Relaxed structures: KTa0.25Sb0.75O3/KNbO3 on SrTiO3(001)

Each layer is strained to the substrate's lattice, and an alloy is one ordered cell. In a superlattice, the layers' middles were held while the interfaces relaxed.

A superlattice of the two layers (K24Nb11O72Sb10Ta3), relaxed in r2SCAN:
120
Lattice="5.524 0 0 0 5.524 0 0.0001 0 48.1123" pbc="T T T"
Nb 0.001 0 0.008
O 1.382 1.383 0.018
O 4.142 1.382 0.018
Sb 2.763 2.762 0.014
O 1.382 4.142 0.018
O 4.141 4.142 0.018
O 0 0 2.02
K 2.762 0 2.026
K 0 2.762 2.026
O 2.762 2.762 2.019
Nb 0 0 4.033
O 1.38 1.381 4.038
O 4.143 1.381 4.038
Nb 2.762 2.762 4.03
O 1.381 4.144 4.038
O 4.143 4.143 4.038
K 2.762 0 6.049
K 0 2.762 6.049
O 2.763 2.762 6.042
O 5.523 0 6.052
Nb 0 0 8.065
O 1.378 1.384 8.064
O 4.14 1.378 8.066
Nb 2.762 2.762 8.065
O 1.384 4.146 8.064
O 4.146 4.14 8.066
O 0.001 0 10.081
K 2.762 0 10.081
K 0 2.762 10.081
O 2.761 2.762 10.081
Nb 0 0 12.097
O 1.378 1.384 12.098
O 4.14 1.378 12.096
Nb 2.762 2.762 12.097
O 1.384 4.146 12.098
O 4.146 4.14 12.096
K 2.762 0 14.113
O 5.523 0 14.113
K 0 2.762 14.113
O 2.763 2.762 14.113
Nb 0 0 16.129
O 1.381 1.382 16.128
O 4.142 1.381 16.129
Nb 2.762 2.762 16.129
O 1.382 4.143 16.128
O 4.143 4.142 16.129
O 0 0 18.14
K 2.762 0 18.143
K 0 2.762 18.143
O 2.762 2.762 18.149
Nb 0 0 20.157
O 1.381 1.38 20.152
O 4.144 1.381 20.152
Nb 2.762 2.762 20.159
O 1.38 4.143 20.152
O 4.143 4.143 20.152
O 0 0 22.171
K 2.762 0 22.158
K 0 2.762 22.158
O 2.762 2.762 22.168
Ta 0 0 24.176
O 1.377 1.388 24.167
O 4.136 1.377 24.167
Sb 2.762 2.762 24.171
O 1.388 4.147 24.167
O 4.147 4.136 24.167
O 0 0 26.178
K 2.762 0 26.179
K 0 2.762 26.179
O 2.762 2.762 26.172
Sb 0 0 28.165
O 1.381 1.382 28.164
O 4.142 1.381 28.164
Sb 2.762 2.762 28.164
O 1.382 4.143 28.164
O 4.143 4.141 28.164
K 2.762 0 30.149
K 0 2.762 30.149
O 0 0 30.155
O 2.762 2.762 30.153
Ta 0 0 32.153
O 1.384 1.383 32.153
O 4.141 1.384 32.153
Sb 2.762 2.762 32.153
O 1.383 4.14 32.153
O 4.14 4.141 32.153
O 0 0 34.151
K 2.762 0 34.157
K 0 2.762 34.157
O 2.762 2.762 34.153
Sb 0 0 36.143
O 1.38 1.383 36.143
O 4.141 1.38 36.143
Sb 2.762 2.762 36.143
O 1.383 4.144 36.143
O 4.144 4.141 36.142
O 0 0 38.134
K 2.762 0 38.128
K 0 2.762 38.128
O 2.762 2.762 38.132
Ta 0 0 40.133
O 1.383 1.384 40.133
O 4.14 1.383 40.133
Sb 2.762 2.762 40.134
O 1.384 4.141 40.133
O 4.141 4.14 40.133
O 0 0 42.133
K 2.762 0 42.14
K 0 2.762 42.14
O 2.762 2.762 42.134
Sb 0 0 44.123
O 1.381 1.383 44.127
O 4.141 1.381 44.127
Sb 2.762 2.762 44.126
O 1.383 4.143 44.127
O 4.143 4.141 44.127
O 0 0 46.113
K 2.762 0 46.117
K 0 2.762 46.117
O 2.762 2.762 46.122
